Relaxed surfaces of LaNb4S8 (P63/mmc)

Miller indices refer to the conventional cell with roughly a = 6.8 Å, c = 14.5 Å. A slab's termination, or an adsorbate's site, needn't be the most stable one. Unless it was free, the lattice is the bulk crystal's, which may come from another functional.

A (0001) slab (4 La, 16 Nb and 32 S atoms), relaxed in r2SCAN:
52
Lattice="6.7297 0 0 0 11.6562 0 0 0 30.2414" pbc="T T F"
La 0 0.022 8.2
S 3.365 1.938 9.854
S 0 2.015 9.91
S 1.685 4.852 9.924
S 5.045 4.852 9.924
S 0 7.765 9.897
S 3.365 7.751 9.931
S 1.726 10.654 9.914
S 5.004 10.654 9.914
Nb 0 0.009 11.471
Nb 3.365 0.067 11.477
Nb 1.751 2.909 11.459
Nb 4.979 2.909 11.459
Nb 0 5.841 11.45
Nb 3.365 5.81 11.453
Nb 1.66 8.696 11.474
Nb 5.07 8.696 11.474
S 0 1.984 13
S 1.667 4.84 13.021
S 5.063 4.84 13.021
S 0 7.759 13.036
S 3.365 7.766 13.033
S 1.704 10.672 13.014
S 5.026 10.672 13.014
S 3.365 1.942 13.059
La 0 0.029 15.1
La 3.365 5.799 15.142
S 1.698 0.988 17.221
S 5.032 0.988 17.221
S 3.365 3.844 17.242
S 0 3.886 17.183
S 1.661 6.812 17.228
S 5.069 6.812 17.228
S 0 9.718 17.208
S 3.365 9.726 17.205
Nb 0 0.018 18.788
Nb 1.614 2.919 18.783
Nb 5.116 2.919 18.783
Nb 0 5.761 18.765
Nb 3.365 5.82 18.77
Nb 1.705 8.789 18.767
Nb 5.025 8.789 18.767
Nb 3.365 11.643 18.791
S 1.68 0.976 20.318
S 5.05 0.976 20.318
S 3.365 3.813 20.331
S 1.639 6.83 20.327
S 5.091 6.83 20.327
S 0 9.734 20.311
S 3.365 9.719 20.344
S 0 3.891 20.387
La 3.365 5.806 22.042

A (0001) slab (2 La, 8 Nb and 16 S atoms, net moment 0.4 μB), relaxed in r2SCAN with the first 9 atoms held:
26
Lattice="6.7297 0 0 -3.3649 5.8281 0 0 0 28.1806" pbc="T T F"
La 0 0 13.06
S 3.365 1.943 15.121
S 0 1.964 15.162
S -1.664 4.846 15.162
S 1.664 4.846 15.162
Nb 0 0 16.71
Nb 3.365 0.064 16.71
Nb 1.738 2.882 16.71
Nb 4.992 2.882 16.71
S 0 3.885 7.847
S 1.693 0.977 7.897
S 5.037 0.977 7.897
S 3.365 3.874 7.897
Nb 0 0 9.399
Nb -1.632 2.943 9.408
Nb 1.632 2.943 9.408
Nb 0 5.77 9.408
S 1.697 0.979 10.971
S 5.033 0.979 10.971
S 0 3.885 11.013
S 3.365 3.869 10.971
S 3.365 1.943 18.335
S 0 1.986 18.269
S -1.645 4.835 18.269
S 1.645 4.835 18.269
La 0 0 20.043
